Relaxed point defects in NdO2 (C2/m)

Each is one defect in a periodic cell, named by the atoms that it adds and removes. Nearby atoms may have rearranged, and its site needn't be the most stable one. Unless it was free, the lattice is the bulk crystal's, which may come from another functional.

One Nd vacancy (Nd17O36, charge -3), loosely relaxed in r2SCAN:
53
Lattice="5.8257 4.0337 6.4521 4.2565 -6.0506 -6.4569 4.2565 6.0506 -6.4569" pbc="T T T"
O 8.568 2.192 -10.082
O 7.405 -2.061 -9.151
O 7.409 2.064 -9.15
Nd 9.87 1.987 -8.023
Nd 6.48 0.01 -7.947
Nd 6.49 4.046 -7.893
O 5.358 -1.977 -7.379
O 8.757 0.002 -7.373
O 5.361 1.978 -7.382
O 8.824 4.051 -7.41
O 6.581 -3.817 -5.613
O 9.837 2.013 -5.579
O 6.582 3.819 -5.618
O 12.943 4.044 -5.617
O 6.482 0 -5.545
Nd 5.388 -2.029 -4.959
Nd 8.76 0.015 -4.966
Nd 5.377 2.034 -4.98
Nd 12.141 2.048 -4.973
Nd 8.721 4.046 -4.991
O 7.814 -1.979 -3.659
O 4.446 0.005 -3.698
O 7.795 1.995 -3.688
O 11.105 4.028 -3.67
O 7.812 6.035 -3.651
O 4.3 3.864 -3.638
O 6.605 -2.013 -2.772
O 3.248 0.002 -2.787
O 9.923 0.054 -2.773
O 6.596 2.026 -2.788
O 9.917 4.017 -2.756
O 6.668 6.033 -2.694
Nd 5.582 4.064 -1.571
Nd 5.631 0 -1.504
Nd 8.936 2.039 -1.493
Nd 8.918 6.028 -1.511
Nd 9.003 -2.015 -1.441
Nd 2.232 1.999 -1.433
O 1.164 0.003 -1.229
O 7.892 0.046 -0.938
O 4.563 2 -0.946
O 7.837 4.011 -0.896
O 7.882 8.044 -0.94
O 5.593 -0.002 0.891
O 8.921 2.043 0.907
O 5.557 4.044 0.899
O 8.9 6.023 0.908
Nd 7.894 -0.02 1.503
Nd 4.458 1.991 1.491
Nd 7.818 4.028 1.518
O 6.838 6.072 2.75
O 6.844 2.004 2.763
O 5.663 1.982 3.684

One Nd vacancy (Nd17O36, charge -2, atomic moments summing to 0.9 μB), loosely relaxed in r2SCAN:
53
Lattice="5.8257 4.0337 6.4521 4.2565 -6.0506 -6.4569 4.2565 6.0506 -6.4569" pbc="T T T"
O 8.569 2.158 -10.096
O 7.414 -2.073 -9.153
O 7.422 2.07 -9.151
Nd 9.836 2.03 -8.006
Nd 6.512 -0.009 -7.94
Nd 6.499 4.074 -7.881
O 5.359 -1.973 -7.384
O 8.795 0 -7.396
O 5.412 1.987 -7.357
O 8.831 4.047 -7.406
O 6.587 -3.835 -5.601
O 9.837 2.013 -5.577
O 6.613 3.85 -5.598
O 12.891 4.016 -5.64
O 6.502 0.002 -5.545
Nd 5.392 -2.029 -4.97
Nd 8.775 0.007 -4.969
Nd 5.426 2.047 -4.951
Nd 12.142 2.026 -4.968
Nd 8.765 4.014 -5.008
O 7.808 -1.978 -3.665
O 4.451 0.01 -3.688
O 7.793 1.993 -3.682
O 11.098 4.03 -3.652
O 7.679 6.043 -3.666
O 4.314 3.898 -3.636
O 6.581 6.04 -2.873
O 6.607 -2.011 -2.769
O 3.253 0.006 -2.781
O 9.92 0.057 -2.772
O 6.611 2.03 -2.762
O 9.899 4.063 -2.754
Nd 8.981 -2.025 -1.452
Nd 5.635 0 -1.494
Nd 8.941 2.044 -1.485
Nd 5.548 4.019 -1.537
Nd 2.209 1.991 -1.422
Nd 9.023 6.027 -1.423
O 1.138 -0.005 -1.239
O 7.847 7.973 -0.978
O 7.893 0.051 -0.937
O 4.558 1.999 -0.94
O 7.818 4.07 -0.929
O 5.568 0.002 0.918
O 8.91 2.067 0.906
O 5.567 4.036 0.899
O 8.95 6.019 0.917
Nd 7.891 -0.017 1.491
Nd 4.478 2.033 1.471
Nd 7.825 4.035 1.533
O 6.839 1.994 2.775
O 6.837 6.07 2.753
O 5.645 1.931 3.675

One O vacancy (Nd18O35, charge +2), loosely relaxed in r2SCAN:
53
Lattice="5.8257 4.0337 6.4521 4.2565 -6.0506 -6.4569 4.2565 6.0506 -6.4569" pbc="T T T"
O 8.657 2.014 -10.161
O 7.605 -1.828 -9.114
O 7.593 1.823 -9.122
Nd 9.946 2.185 -8.065
Nd 6.273 -0.005 -8.039
Nd 6.489 4.027 -7.971
O 5.389 -2.018 -7.371
O 5.364 2.011 -7.407
O 8.765 4.047 -7.383
O 6.621 0.008 -5.686
O 9.747 1.87 -5.726
O 6.465 4.012 -5.563
O 6.483 -4.014 -5.542
O 13.195 4.023 -5.526
Nd 5.402 -1.988 -4.992
Nd 5.403 1.995 -5.021
Nd 12.113 2.005 -5.003
Nd 8.733 3.997 -5.003
Nd 5.4 6.05 -4.971
Nd 8.77 -0.002 -4.757
O 11.05 3.97 -3.799
O 7.774 -2.024 -3.657
O 4.42 0.016 -3.733
O 7.764 2.033 -3.677
O 4.395 4.023 -3.711
O 7.599 6.041 -3.602
O 6.588 -1.958 -2.764
O 3.245 0.014 -2.804
O 6.589 1.959 -2.768
O 9.942 4.011 -2.784
O 9.977 0.004 -2.698
O 6.44 6.054 -2.635
Nd 5.695 3.875 -1.608
Nd 5.575 -0.007 -1.48
Nd 2.27 2.027 -1.476
Nd 8.92 6.066 -1.506
Nd 9.002 -2 -1.449
Nd 8.948 1.977 -1.444
O 1.2 0.004 -0.912
O 7.855 -0.013 -0.873
O 4.543 2.006 -0.912
O 7.904 4.003 -0.937
O 7.899 8.106 -0.919
O 5.507 4.178 0.744
O 8.93 2.021 0.938
O 8.928 6.058 0.899
O 5.508 0 0.954
Nd 7.838 -0.004 1.498
Nd 4.491 2.057 1.486
Nd 7.849 4.054 1.462
O 6.854 2.046 2.732
O 6.863 6.083 2.79
O 5.687 2.032 3.674

One O vacancy (Nd18O35, charge -2), loosely relaxed in r2SCAN:
53
Lattice="5.8257 4.0337 6.4521 4.2565 -6.0506 -6.4569 4.2565 6.0506 -6.4569" pbc="T T T"
O 7.516 -1.978 -9.25
O 7.241 2.03 -8.941
Nd 9.685 2.115 -8.034
Nd 6.534 0.041 -7.924
Nd 6.452 3.99 -7.937
O 5.405 -2.012 -7.406
O 8.882 -0.013 -7.422
O 12.015 1.985 -7.43
O 5.271 1.99 -7.301
O 8.732 4.096 -7.332
O 6.46 3.991 -5.567
O 6.56 0.016 -5.536
O 9.771 2.069 -5.529
O 13.207 4.028 -5.542
Nd 5.454 -2.083 -4.995
Nd 5.407 1.995 -4.952
Nd 12.056 2.018 -5.028
Nd 5.478 6.119 -5.003
Nd 8.869 0.009 -4.882
Nd 8.703 4.125 -4.898
O 4.783 -4.06 -3.868
O 7.734 -2.066 -3.699
O 4.408 -0.007 -3.697
O 7.749 2.053 -3.675
O 11.125 4.002 -3.664
O 4.47 4.079 -3.685
O 7.581 6.054 -3.668
O 3.214 -0.043 -2.79
O 9.936 4.029 -2.754
O 6.592 -1.938 -2.738
O 6.588 1.991 -2.728
O 9.712 -0.007 -2.583
Nd 2.15 2.013 -1.654
Nd 8.887 6.058 -1.577
Nd 8.914 -1.971 -1.475
Nd 5.604 0 -1.456
Nd 8.953 1.972 -1.477
Nd 5.542 3.947 -1.455
O 4.504 1.977 -0.961
O 1.124 0.013 -0.933
O 7.81 4.064 -0.943
O 7.825 0.012 -0.79
O 2.317 2.028 0.702
O 8.987 6.067 0.844
O 8.979 2.009 0.925
O 5.546 3.975 0.925
O 5.648 -0.002 0.953
Nd 4.458 1.909 1.526
Nd 7.846 4.045 1.461
Nd 7.974 -0.012 1.644
O 7.077 6.055 2.481
O 6.851 2.046 2.767
O 5.678 2.023 3.7

One O vacancy (Nd18O35, charge -4), relaxed in r2SCAN:
53
Lattice="5.8257 4.0337 6.4521 4.2565 -6.0506 -6.4569 4.2565 6.0506 -6.4569" pbc="T T T"
O 8.775 2.003 -10.128
O 7.558 2.008 -9.241
Nd 6.226 4.07 -8.218
Nd 6.616 -0.012 -7.98
Nd 9.699 2.132 -7.82
O 5.517 -1.994 -7.494
O 8.91 -0.007 -7.477
O 5.512 1.968 -7.523
O 8.633 4.097 -7.323
O 11.831 1.919 -7.227
O 6.618 -0.012 -5.591
O 6.394 4.029 -5.615
O 13.237 4.036 -5.504
O 9.717 2.085 -5.404
Nd 5.494 1.991 -5.07
Nd 5.551 -2.034 -5.04
Nd 12.108 1.939 -4.97
Nd 5.484 6.087 -4.991
Nd 8.601 4.143 -4.88
Nd 9.024 -0.027 -4.672
O 4.413 -0.011 -3.754
O 7.711 2.041 -3.684
O 11.144 4.045 -3.665
O 4.491 4.052 -3.706
O 7.719 -2.004 -3.637
O 7.486 5.973 -3.561
O 3.243 -0.002 -2.812
O 6.518 1.978 -2.772
O 3.297 4.049 -2.789
O 9.927 4.027 -2.778
O 6.547 -1.982 -2.699
O 9.638 -0.057 -2.387
O 9.627 8.127 -2.374
Nd 2.05 1.994 -1.737
Nd 8.941 6.106 -1.576
Nd 8.975 1.934 -1.511
Nd 8.87 -2.005 -1.397
Nd 5.454 0.033 -1.432
Nd 5.537 3.928 -1.446
O 7.789 4.016 -0.955
O 1.148 0.026 -0.909
O 4.425 2.011 -0.944
O 7.607 0.08 -0.752
O 9.226 1.944 0.742
O 9.19 6.097 0.705
O 2.284 2.027 0.9
O 5.533 3.991 0.936
O 5.5 0.004 1.008
Nd 7.922 4.015 1.402
Nd 7.843 0.089 1.5
Nd 4.619 1.984 1.785
O 7.173 2.065 2.39
O 7.17 5.998 2.365

One O vacancy (Nd18O35, charge +1, atomic moments summing to 0.9 μB), loosely relaxed in r2SCAN:
53
Lattice="5.8257 4.0337 6.4521 4.2565 -6.0506 -6.4569 4.2565 6.0506 -6.4569" pbc="T T T"
O 8.629 2.091 -10.163
O 7.557 -1.911 -9.142
O 7.556 1.899 -9.137
Nd 6.296 0.006 -8.058
Nd 9.949 2.163 -8.056
Nd 6.468 4.044 -7.956
O 5.401 -2.01 -7.378
O 5.33 2.006 -7.427
O 8.734 4.079 -7.368
O 6.639 0.013 -5.702
O 9.778 1.898 -5.696
O 6.469 -3.992 -5.514
O 6.441 3.989 -5.542
O 13.229 4.027 -5.496
Nd 5.412 -1.974 -4.997
Nd 5.378 1.98 -5.037
Nd 12.134 2.001 -5.001
Nd 8.725 4.029 -4.997
Nd 8.796 0.006 -4.78
Nd 5.459 6.052 -4.815
O 11.072 3.983 -3.807
O 7.826 6.042 -3.805
O 7.797 -2.006 -3.652
O 4.419 0.014 -3.74
O 7.781 2.021 -3.688
O 4.363 3.953 -3.722
O 6.597 -1.958 -2.775
O 3.239 0.01 -2.819
O 6.593 1.957 -2.793
O 9.969 3.994 -2.788
O 9.985 -0.003 -2.708
O 5.979 6.052 -2.344
Nd 5.692 3.889 -1.606
Nd 8.856 6.064 -1.574
Nd 5.588 -0.003 -1.489
Nd 2.263 2.005 -1.459
Nd 8.959 1.986 -1.469
Nd 9.037 -2.005 -1.424
O 7.913 3.997 -0.957
O 1.209 0.007 -0.869
O 7.89 -0.016 -0.894
O 4.51 1.972 -0.897
O 7.915 8.116 -0.924
O 5.521 4.157 0.769
O 5.598 -0.004 0.906
O 8.946 2.03 0.91
O 8.908 6.042 0.869
Nd 7.849 4.044 1.447
Nd 7.878 0.005 1.492
Nd 4.493 2.017 1.488
O 6.861 2.046 2.729
O 6.874 6.067 2.782
O 5.701 2.055 3.677

One O vacancy (Nd18O35, charge -1, atomic moments summing to 0.9 μB), loosely relaxed in r2SCAN:
53
Lattice="5.8257 4.0337 6.4521 4.2565 -6.0506 -6.4569 4.2565 6.0506 -6.4569" pbc="T T T"
O 8.959 1.982 -10.326
O 7.506 -2.004 -9.247
O 7.297 2.037 -9.004
Nd 6.498 0.052 -7.956
Nd 9.708 2.119 -8.013
Nd 6.457 3.992 -7.939
O 5.41 -2.023 -7.403
O 8.849 -0.012 -7.425
O 12.034 2.002 -7.417
O 5.272 2.003 -7.303
O 8.743 4.095 -7.343
O 6.503 0.019 -5.561
O 6.456 3.987 -5.566
O 13.192 3.998 -5.555
O 9.769 2.054 -5.537
Nd 5.428 -2.06 -4.989
Nd 8.764 0.011 -4.986
Nd 5.347 2.01 -4.959
Nd 12.046 2.031 -5.006
Nd 5.481 6.086 -4.993
Nd 8.7 4.133 -4.905
O 7.749 -2.03 -3.697
O 4.408 -0.01 -3.687
O 7.762 2.026 -3.679
O 11.116 4.017 -3.684
O 4.464 4.08 -3.673
O 7.599 6.046 -3.662
O 6.59 -1.964 -2.75
O 3.21 -0.014 -2.787
O 9.927 -0.005 -2.778
O 9.944 4.042 -2.754
O 6.586 1.998 -2.749
Nd 8.943 -2.025 -1.486
Nd 5.652 -0.004 -1.469
Nd 2.252 2.01 -1.54
Nd 8.966 2.017 -1.494
Nd 5.562 3.952 -1.456
Nd 8.886 6.062 -1.539
O 1.141 0.021 -0.921
O 7.937 0.002 -0.906
O 4.54 1.979 -0.932
O 7.829 4.049 -0.932
O 2.314 2.032 0.774
O 5.687 -0.009 0.914
O 8.954 2.035 0.911
O 5.545 3.999 0.928
O 8.873 6.063 0.938
Nd 4.484 1.898 1.545
Nd 7.83 4.027 1.489
Nd 7.986 -0.013 1.589
O 6.834 6.057 2.731
O 6.848 2.029 2.768
O 5.685 2.015 3.712

One O vacancy (Nd18O35, charge -3, atomic moments summing to 0.9 μB), loosely relaxed in r2SCAN:
53
Lattice="5.8257 4.0337 6.4521 4.2565 -6.0506 -6.4569 4.2565 6.0506 -6.4569" pbc="T T T"
O 8.75 1.99 -10.136
O 7.541 1.989 -9.237
Nd 6.235 4.05 -8.208
Nd 6.576 0.008 -7.974
Nd 9.702 2.143 -7.828
O 5.525 -2 -7.491
O 5.444 1.975 -7.455
O 8.883 -0.002 -7.397
O 8.641 4.097 -7.337
O 11.841 1.953 -7.211
O 6.567 -0.003 -5.578
O 6.393 4.031 -5.606
O 13.232 4.007 -5.523
O 9.705 2.085 -5.411
Nd 5.522 -2.034 -5.032
Nd 5.438 2.016 -5.03
Nd 5.483 6.076 -4.999
Nd 12.055 1.996 -4.935
Nd 8.608 4.161 -4.895
Nd 8.875 -0.023 -4.822
O 7.714 -2.02 -3.658
O 4.411 -0.023 -3.749
O 7.695 2.049 -3.7
O 4.511 4.085 -3.675
O 11.143 4.063 -3.665
O 7.55 6.024 -3.607
O 3.255 0.003 -2.797
O 6.517 1.992 -2.769
O 9.931 4.049 -2.779
O 3.309 4.062 -2.77
O 6.545 -2.007 -2.718
O 9.71 -0.052 -2.552
O 9.639 8.095 -2.383
Nd 2.186 1.991 -1.609
Nd 9.005 1.982 -1.557
Nd 5.521 0.011 -1.463
Nd 8.912 6.116 -1.529
Nd 8.894 -2.054 -1.433
Nd 5.551 3.924 -1.427
O 1.148 0.025 -0.916
O 7.739 0.056 -0.86
O 4.473 1.993 -0.925
O 7.802 4.014 -0.947
O 9.204 1.971 0.709
O 9.066 6.11 0.82
O 5.576 -0.012 0.939
O 2.273 2.029 0.868
O 5.538 3.989 0.949
Nd 7.897 3.969 1.434
Nd 7.891 0.086 1.453
Nd 4.625 1.928 1.787
O 7.189 2.026 2.407
O 7.085 6.004 2.52

One O vacancy (Nd18O35, charge -5, atomic moments summing to 0.9 μB), loosely relaxed in r2SCAN:
53
Lattice="5.8257 4.0337 6.4521 4.2565 -6.0506 -6.4569 4.2565 6.0506 -6.4569" pbc="T T T"
O 7.314 2.052 -9.029
Nd 6.197 4.019 -8.175
Nd 6.582 0.028 -7.966
Nd 9.612 2.144 -7.951
O 5.506 -2.019 -7.514
O 8.888 -0.009 -7.457
O 5.369 1.941 -7.402
O 11.769 1.92 -7.262
O 8.648 4.119 -7.318
O 6.603 -0.004 -5.57
O 6.41 4.006 -5.628
O 13.244 4.009 -5.512
O 9.69 2.081 -5.415
Nd 5.592 -2.107 -5.061
Nd 5.456 1.997 -5.027
Nd 12.045 1.951 -4.991
Nd 5.521 6.128 -5.025
Nd 8.629 4.136 -4.897
Nd 8.99 -0.021 -4.706
O 4.807 -4.044 -3.842
O 7.725 -2.05 -3.654
O 4.413 -0.016 -3.734
O 7.723 2.057 -3.691
O 11.126 4.025 -3.664
O 4.519 4.083 -3.701
O 7.517 5.982 -3.58
O 3.232 -0.033 -2.803
O 6.55 1.979 -2.752
O 9.917 4.027 -2.765
O 3.296 4.079 -2.819
O 6.579 -1.923 -2.695
O 9.561 -0.063 -2.427
O 9.638 8.108 -2.335
Nd 2.104 1.989 -1.743
Nd 8.966 1.917 -1.5
Nd 5.535 3.944 -1.452
Nd 8.886 6.112 -1.526
Nd 8.859 -1.998 -1.395
Nd 5.503 0.025 -1.417
O 4.47 2.007 -1.051
O 1.135 0.055 -0.931
O 7.786 4.017 -0.941
O 7.645 0.082 -0.691
O 2.424 2.013 0.742
O 9.245 1.964 0.762
O 9.138 6.13 0.76
O 5.527 3.982 0.925
O 5.538 -0.002 1.018
Nd 7.917 4.014 1.419
Nd 7.954 0.093 1.582
Nd 4.684 1.957 1.814
O 7.142 2.068 2.376
O 7.135 5.995 2.364

One interstitial Nd atom (Nd19O36, charge +3), loosely relaxed in r2SCAN:
55
Lattice="5.8257 4.0337 6.4521 4.2565 -6.0506 -6.4569 4.2565 6.0506 -6.4569" pbc="T T T"
O 8.63 2.056 -10.134
O 7.435 1.951 -9.264
O 7.461 -1.969 -9.247
Nd 6.417 3.809 -8.094
Nd 9.872 2.033 -7.963
Nd 6.497 -0.006 -7.92
O 8.785 0.003 -7.418
O 5.38 1.968 -7.373
O 8.738 4.098 -7.375
O 5.393 -1.98 -7.337
O 9.841 1.974 -5.59
O 6.512 4.098 -5.552
O 6.452 -0.002 -5.508
O 13.089 4.032 -5.529
Nd 5.363 -2.035 -4.962
Nd 8.745 -0.001 -4.993
Nd 5.383 2.034 -4.985
Nd 12.101 1.968 -5.019
Nd 8.861 3.815 -4.794
Nd 5.099 6.054 -4.735
O 7.779 6.044 -3.787
O 7.794 -1.953 -3.655
O 7.771 1.964 -3.674
O 4.381 3.985 -3.687
O 11.094 4.008 -3.681
O 4.355 0.007 -3.64
O 6.6 -2.052 -2.784
O 9.967 0.018 -2.78
O 6.594 2.055 -2.776
O 6.62 6.041 -2.822
O 3.196 0.003 -2.673
O 9.966 4.012 -2.692
Nd 5.845 -0.007 -1.711
Nd 2.126 2.222 -1.659
Nd 9.016 -2.02 -1.464
Nd 5.598 4.015 -1.48
Nd 8.898 6.026 -1.506
Nd 8.953 2.044 -1.448
O 1.198 0.002 -0.867
O 7.946 -0.007 -0.932
O 4.466 1.949 -0.893
O 7.86 4.029 -0.908
O 7.889 8.076 -0.945
Nd 3.349 -0.004 0.034
O 5.52 -0.004 0.871
O 2.243 1.944 0.932
O 8.912 2.011 0.933
O 5.602 4.079 0.903
O 8.948 6.047 0.89
Nd 7.78 0.011 1.455
Nd 7.904 4.061 1.493
Nd 4.576 2.251 1.645
O 6.83 2.023 2.715
O 6.842 6.064 2.694
O 5.727 2.016 3.74

One interstitial O atom (Nd18O37, charge +2), loosely relaxed in r2SCAN:
55
Lattice="5.8257 4.0337 6.4521 4.2565 -6.0506 -6.4569 4.2565 6.0506 -6.4569" pbc="T T T"
O 7.426 2.22 -9.318
O 7.459 -2.07 -9.198
O 8.599 0.354 -8.71
Nd 6.334 -0.024 -7.963
Nd 9.939 2.154 -7.935
Nd 6.468 4.099 -7.882
O 5.387 -2.023 -7.357
O 8.865 -0.112 -7.39
O 5.415 2.039 -7.375
O 8.756 4.049 -7.345
O 6.525 0.019 -5.578
O 9.821 1.999 -5.57
O 6.445 -4.017 -5.488
O 6.438 4.064 -5.485
O 13.18 4.051 -5.501
Nd 5.394 -1.965 -4.984
Nd 5.392 2.018 -4.973
Nd 12.108 2.017 -4.956
Nd 8.732 4.038 -4.952
Nd 8.779 0.004 -4.86
Nd 5.356 6.066 -4.902
O 4.275 -3.797 -3.719
O 7.774 -2.005 -3.661
O 4.389 0.016 -3.692
O 7.763 2.02 -3.687
O 4.344 3.987 -3.658
O 11.096 4.047 -3.727
O 7.803 6.073 -3.706
O 6.593 -1.988 -2.764
O 3.225 0.005 -2.765
O 6.593 1.976 -2.774
O 6.694 6.041 -2.756
O 9.947 -0.003 -2.738
O 9.967 4.034 -2.747
Nd 5.577 0 -1.493
Nd 2.225 2.014 -1.462
Nd 8.947 2 -1.478
Nd 5.666 3.891 -1.529
Nd 8.956 6.062 -1.466
Nd 8.972 -1.989 -1.444
O 7.855 -0.001 -0.926
O 4.504 2.002 -0.907
O 7.896 4.032 -0.931
O 7.903 8.095 -0.901
O 1.141 0.031 -0.846
O 5.54 0.013 0.917
O 8.922 2.036 0.896
O 5.568 4.07 0.865
O 8.937 6.055 0.908
Nd 7.801 0.015 1.426
Nd 4.478 2.046 1.482
Nd 7.859 4.053 1.482
O 6.863 2.047 2.801
O 6.849 6.048 2.778
O 5.704 2.046 3.687

One interstitial O atom (Nd18O37, charge -2), loosely relaxed in r2SCAN:
55
Lattice="5.8257 4.0337 6.4521 4.2565 -6.0506 -6.4569 4.2565 6.0506 -6.4569" pbc="T T T"
O 8.67 2.016 -10.142
O 7.468 -2.027 -9.215
O 7.501 2.019 -9.189
Nd 6.485 -0.01 -7.95
Nd 9.861 1.967 -7.957
Nd 6.559 4.15 -7.866
O 5.401 -2.027 -7.395
O 8.754 -0.012 -7.356
O 5.429 2.026 -7.37
O 8.859 3.912 -7.42
O 6.482 0.01 -5.555
O 6.377 -3.917 -5.499
O 9.832 2.016 -5.527
O 6.402 3.903 -5.479
O 13.21 4.016 -5.549
Nd 5.523 6.041 -5.074
Nd 5.371 -1.968 -4.966
Nd 8.743 0.009 -4.957
Nd 12.111 2.033 -4.951
Nd 8.706 4.144 -5.045
Nd 5.357 1.98 -4.941
O 7.731 -2.023 -3.734
O 4.422 0.002 -3.715
O 7.765 2.027 -3.705
O 4.391 4.031 -3.694
O 11.15 4.02 -3.683
O 7.75 6.043 -3.627
O 6.561 -2.019 -2.783
O 3.222 0.001 -2.838
O 9.912 0.009 -2.779
O 6.585 2.016 -2.77
O 9.937 4.045 -2.803
O 6.553 6.044 -2.748
Nd 8.848 -2.017 -1.523
Nd 8.945 2.003 -1.518
Nd 5.618 4.064 -1.523
Nd 9.007 6.059 -1.488
Nd 5.449 0.005 -1.39
Nd 2.284 1.9 -1.417
O 0.955 -0.006 -1.032
O 4.583 2.141 -0.979
O 7.847 0.019 -0.915
O 7.892 4.042 -0.928
O 7.869 8.033 -0.907
O 3.361 -0.002 0.003
O 8.932 2.043 0.899
O 5.551 4.027 0.91
O 8.906 6.039 0.922
O 5.762 0.005 1.026
Nd 4.423 1.9 1.411
Nd 7.942 -0.004 1.516
Nd 7.799 4.017 1.476
O 6.907 2.043 2.829
O 6.866 6.035 2.795
O 5.641 1.989 3.626

One interstitial O atom (Nd18O37, charge -4), loosely relaxed in r2SCAN:
55
Lattice="5.8257 4.0337 6.4521 4.2565 -6.0506 -6.4569 4.2565 6.0506 -6.4569" pbc="T T T"
O 8.677 2.019 -10.156
O 7.465 -2.042 -9.223
O 7.499 2.008 -9.212
Nd 6.543 -0.019 -8.033
Nd 9.868 1.989 -7.981
Nd 6.46 4.247 -7.851
O 8.798 3.913 -7.46
O 5.37 -1.988 -7.426
O 8.852 -0.027 -7.437
O 5.409 1.979 -7.404
O 6.684 -0.009 -5.768
O 9.828 2.027 -5.574
O 13.111 4.019 -5.461
O 6.41 -3.917 -5.441
O 6.396 3.924 -5.434
Nd 8.688 4.17 -5.084
Nd 5.417 -1.878 -4.994
Nd 8.824 -0.015 -5.002
Nd 5.428 1.88 -4.968
Nd 5.513 6.051 -4.991
Nd 12.108 2.016 -4.941
O 4.854 -0.004 -3.864
O 7.763 -2.01 -3.733
O 11.079 0.07 -3.685
O 7.788 2 -3.732
O 4.41 4.018 -3.676
O 11.101 4.011 -3.711
O 7.775 6.058 -3.617
O 6.594 -2.097 -2.789
O 9.904 -0.011 -2.759
O 6.637 2.082 -2.77
O 9.892 4.038 -2.822
O 6.602 6.048 -2.699
O 2.737 0.018 -2.628
Nd 5.285 0.009 -1.593
Nd 8.782 -1.993 -1.48
Nd 8.929 2.013 -1.513
Nd 5.681 4.036 -1.499
Nd 9.007 6.04 -1.474
Nd 2.215 1.831 -1.386
O 4.549 2.149 -0.982
O 7.8 0.028 -0.935
O 7.936 4.043 -0.928
O 7.874 8.035 -0.889
O 0.794 0.018 -0.771
O 3.337 -0.001 0.04
O 8.948 2.032 0.899
O 5.633 4.013 0.926
O 8.941 6.046 0.927
O 5.735 -0.004 1.019
Nd 4.448 1.887 1.39
Nd 7.902 0.017 1.506
Nd 7.941 4.018 1.653
O 6.86 1.962 2.801
O 5.643 2.014 3.67

One interstitial O atom (Nd18O37, charge +1, atomic moments summing to 0.9 μB), loosely relaxed in r2SCAN:
55
Lattice="5.8257 4.0337 6.4521 4.2565 -6.0506 -6.4569 4.2565 6.0506 -6.4569" pbc="T T T"
O 7.467 2.255 -9.343
O 8.556 0.368 -8.665
Nd 6.335 -0.036 -7.947
Nd 9.939 2.132 -7.928
Nd 6.453 4.097 -7.9
O 5.379 -2.036 -7.356
O 5.412 2.035 -7.379
O 8.751 4.042 -7.35
O 8.813 -0.117 -7.334
O 6.505 0.018 -5.551
O 9.829 2.003 -5.558
O 6.459 -4.014 -5.496
O 6.446 4.055 -5.497
O 13.189 4.058 -5.503
Nd 5.402 -1.963 -4.979
Nd 5.38 2.018 -4.974
Nd 8.738 4.044 -4.956
Nd 8.767 0.009 -4.861
Nd 12.124 2.016 -4.941
Nd 5.377 6.061 -4.886
O 4.322 -3.819 -3.729
O 7.769 -2 -3.657
O 4.379 0.011 -3.697
O 7.767 2.025 -3.69
O 4.366 3.974 -3.683
O 11.113 4.055 -3.724
O 7.839 6.054 -3.71
O 3.213 0.009 -2.756
O 6.589 1.978 -2.775
O 6.676 6.08 -2.78
O 6.584 -1.993 -2.749
O 9.943 0 -2.734
O 3.206 3.966 -2.739
O 9.97 4.023 -2.749
Nd 8.982 -1.997 -1.451
Nd 5.565 -0.002 -1.5
Nd 2.245 2.014 -1.464
Nd 8.939 2.007 -1.481
Nd 5.646 3.928 -1.545
Nd 8.948 6.066 -1.499
O 1.15 0.031 -0.852
O 7.852 0.001 -0.931
O 4.523 2.01 -0.901
O 7.885 4.028 -0.937
O 7.911 8.096 -0.893
O 5.545 0.01 0.898
O 8.92 2.037 0.893
O 5.56 4.073 0.874
O 8.927 6.049 0.898
Nd 7.794 0.021 1.428
Nd 4.485 2.038 1.5
Nd 7.845 4.046 1.485
O 6.86 2.034 2.769
O 6.851 6.051 2.782
O 5.698 2.054 3.705

One interstitial O atom (Nd18O37, charge -1, atomic moments summing to 0.9 μB), loosely relaxed in r2SCAN:
55
Lattice="5.8257 4.0337 6.4521 4.2565 -6.0506 -6.4569 4.2565 6.0506 -6.4569" pbc="T T T"
O 8.65 2.011 -10.151
O 7.467 -2.01 -9.22
O 7.478 2.007 -9.21
Nd 6.488 -0.006 -7.958
Nd 9.874 1.974 -7.963
Nd 6.554 4.063 -7.898
O 5.396 -2.014 -7.389
O 8.756 -0.003 -7.357
O 5.409 2.013 -7.383
O 8.85 3.914 -7.417
O 6.478 0 -5.557
O 6.391 -3.918 -5.498
O 9.835 2.014 -5.533
O 6.398 3.919 -5.489
O 13.213 4.03 -5.549
Nd 5.359 -1.981 -4.958
Nd 8.751 0.005 -4.955
Nd 5.357 1.981 -4.951
Nd 12.11 2.027 -4.961
Nd 8.695 4.06 -5.016
Nd 5.475 6.051 -5.001
O 7.756 -2.01 -3.71
O 4.395 -0.004 -3.726
O 7.765 2.007 -3.698
O 4.391 4.038 -3.692
O 11.125 4.035 -3.704
O 7.746 6.048 -3.659
O 6.584 -2.014 -2.77
O 3.226 -0.002 -2.805
O 9.94 -0.005 -2.759
O 6.584 2.008 -2.77
O 9.926 4.038 -2.805
O 6.576 6.051 -2.738
Nd 8.919 -2.007 -1.505
Nd 5.498 -0.004 -1.464
Nd 8.944 1.999 -1.507
Nd 5.621 4.068 -1.512
Nd 8.975 6.056 -1.495
Nd 2.283 1.988 -1.438
O 4.583 2.128 -0.968
O 1.101 -0.006 -0.948
O 7.839 -0.001 -0.918
O 7.894 4.031 -0.923
O 7.886 8.066 -0.913
O 3.361 -0.002 0
O 5.619 0.002 0.942
O 8.914 2.018 0.903
O 5.564 4.032 0.919
O 8.909 6.047 0.913
Nd 4.427 1.982 1.446
Nd 7.88 -0.01 1.494
Nd 7.82 4.026 1.483
O 6.89 2.018 2.799
O 6.881 6.043 2.799
O 5.661 2.013 3.655
